Relaxed surfaces of Au2Ti9C4Si2N2 (R-3m)

Miller indices refer to the conventional cell with roughly a = 3.0 Å, c = 87.0 Å. A slab's termination, or an adsorbate's site, needn't be the most stable one. Unless it was free, the lattice is the bulk crystal's, which may come from another functional.

A (0001) slab (2 Au, 4 C, 2 N, 2 Si and 9 Ti atoms), relaxed in RPBE:
19
Lattice="3.0735 0 0 -1.5368 2.6618 0 0 0 41.698" pbc="T T F"
Au 0 0 7.403
Ti 0 1.775 9.591
C 1.537 0.887 10.662
Ti 0 0 11.991
C 0 1.775 13.266
Ti 1.537 0.887 14.391
Si 0 0 16.442
Ti 1.537 0.887 18.459
N 0 1.775 19.616
Ti 0 0 20.849
N 1.537 0.887 22.082
Ti 0 1.775 23.239
Si 0 0 25.256
Ti 0 1.775 27.307
C 1.537 0.887 28.432
Ti 0 0 29.707
C 0 1.775 31.036
Ti 1.537 0.887 32.107
Au 0 0 34.295

A (0001) slab with O added as an adsorbate (8 Au, 16 C, 8 N, 1 O, 8 Si and 36 Ti atoms), relaxed in RPBE with the first 40 atoms held:
77
Lattice="6.1471 0 0 -3.0735 5.3235 0 0 0 41.698" pbc="T T F"
Au 0 0 6.153
Au 3.074 0 6.153
Au -1.537 2.662 6.153
Au 1.537 2.662 6.153
Ti 0 1.775 8.341
Ti 3.074 1.775 8.341
Ti -1.537 4.436 8.341
Ti 1.537 4.436 8.341
C 1.537 0.887 9.412
C 4.61 0.887 9.412
C 0 3.549 9.412
C 3.074 3.549 9.412
Ti 0 0 10.741
Ti 3.074 0 10.741
Ti -1.537 2.662 10.741
Ti 1.537 2.662 10.741
C 0 1.775 12.016
C 3.074 1.775 12.016
C -1.537 4.436 12.016
C 1.537 4.436 12.016
Ti 1.537 0.887 13.141
Ti 4.61 0.887 13.141
Ti 0 3.549 13.141
Ti 3.074 3.549 13.141
Si 0 0 15.192
Si 3.074 0 15.192
Si -1.537 2.662 15.192
Si 1.537 2.662 15.192
Ti 1.537 0.887 17.209
Ti 4.61 0.887 17.209
Ti 0 3.549 17.209
Ti 3.074 3.549 17.209
N 0 1.775 18.366
N 3.074 1.775 18.366
N -1.537 4.436 18.366
N 1.537 4.436 18.366
Ti 0 0 19.599
Ti 3.074 0 19.599
Ti -1.537 2.662 19.599
Ti 1.537 2.662 19.599
N 1.537 0.887 20.834
N 4.61 0.887 20.834
N 0 3.549 20.834
N 3.073 3.549 20.833
Ti 0 1.774 21.986
Ti 3.074 1.774 21.986
Ti -1.537 4.436 21.986
Ti 1.537 4.436 21.986
Si 1.538 2.662 24.011
Si 4.61 2.662 24.011
Si -0.001 5.323 24.011
Si 3.073 5.323 24.011
Ti 0 1.775 26.067
Ti 3.073 1.774 26.067
Ti -1.536 4.436 26.066
Ti 1.536 4.437 26.067
C 1.536 0.886 27.191
C 4.611 0.887 27.193
C -0.001 3.549 27.191
C 3.074 3.549 27.19
Ti 0 0.002 28.465
Ti 3.073 0 28.469
Ti -1.535 2.661 28.465
Ti 1.537 2.662 28.465
C -0.002 1.773 29.783
C 3.071 1.779 29.797
C -1.535 4.437 29.799
C 1.54 4.431 29.797
Ti 1.523 0.897 30.866
Ti 4.601 0.882 30.885
Ti 0.002 3.532 30.866
Ti 3.077 3.551 30.863
Au 1.629 2.715 32.973
Au -0.043 5.298 32.971
Au -0.031 0.167 33.168
Au -1.407 2.552 33.168
O -1.802 4.283 34.328

A (0001) slab with O added as an adsorbate (8 Au, 16 C, 8 N, 1 O, 8 Si and 36 Ti atoms), relaxed in RPBE with the first 40 atoms held:
77
Lattice="6.1471 0 0 -3.0735 5.3235 0 0 0 41.698" pbc="T T F"
Au 0 0 6.153
Au 3.074 0 6.153
Au -1.537 2.662 6.153
Au 1.537 2.662 6.153
Ti 0 1.775 8.341
Ti 3.074 1.775 8.341
Ti -1.537 4.436 8.341
Ti 1.537 4.436 8.341
C 1.537 0.887 9.412
C 4.61 0.887 9.412
C 0 3.549 9.412
C 3.074 3.549 9.412
Ti 0 0 10.741
Ti 3.074 0 10.741
Ti -1.537 2.662 10.741
Ti 1.537 2.662 10.741
C 0 1.775 12.016
C 3.074 1.775 12.016
C -1.537 4.436 12.016
C 1.537 4.436 12.016
Ti 1.537 0.887 13.141
Ti 4.61 0.887 13.141
Ti 0 3.549 13.141
Ti 3.074 3.549 13.141
Si 0 0 15.192
Si 3.074 0 15.192
Si -1.537 2.662 15.192
Si 1.537 2.662 15.192
Ti 1.537 0.887 17.209
Ti 4.61 0.887 17.209
Ti 0 3.549 17.209
Ti 3.074 3.549 17.209
N 0 1.775 18.366
N 3.074 1.775 18.366
N -1.537 4.436 18.366
N 1.537 4.436 18.366
Ti 0 0 19.599
Ti 3.074 0 19.599
Ti -1.537 2.662 19.599
Ti 1.537 2.662 19.599
N 1.537 0.888 20.833
N 4.61 0.887 20.834
N 0.001 3.549 20.833
N 3.073 3.549 20.833
Ti 0 1.774 21.986
Ti 3.074 1.774 21.986
Ti -1.537 4.436 21.982
Ti 1.537 4.437 21.986
Si -1.537 2.667 24.01
Si 1.537 2.662 24.012
Si -3.069 5.321 24.01
Si -0.004 5.321 24.01
Ti -0.001 1.774 26.065
Ti 3.075 1.774 26.065
Ti -1.537 4.436 26.074
Ti 1.537 4.438 26.065
C 1.537 0.89 27.189
C 4.61 0.887 27.199
C 0.002 3.548 27.189
C 3.071 3.548 27.189
Ti 3.078 0.003 28.473
Ti 6.143 0.003 28.473
Ti 1.537 2.662 28.456
Ti 4.61 2.657 28.473
C 0.003 1.776 29.806
C 3.07 1.776 29.806
C -1.537 4.436 29.783
C 1.537 4.433 29.806
Ti 1.537 0.886 30.848
Ti -0.001 3.549 30.848
Ti 3.074 3.549 30.848
Ti 4.61 0.887 30.946
O 4.61 0.887 32.905
Au 1.537 2.662 33.032
Au -1.537 2.934 33.28
Au -2.838 5.188 33.28
Au -0.235 5.188 33.28
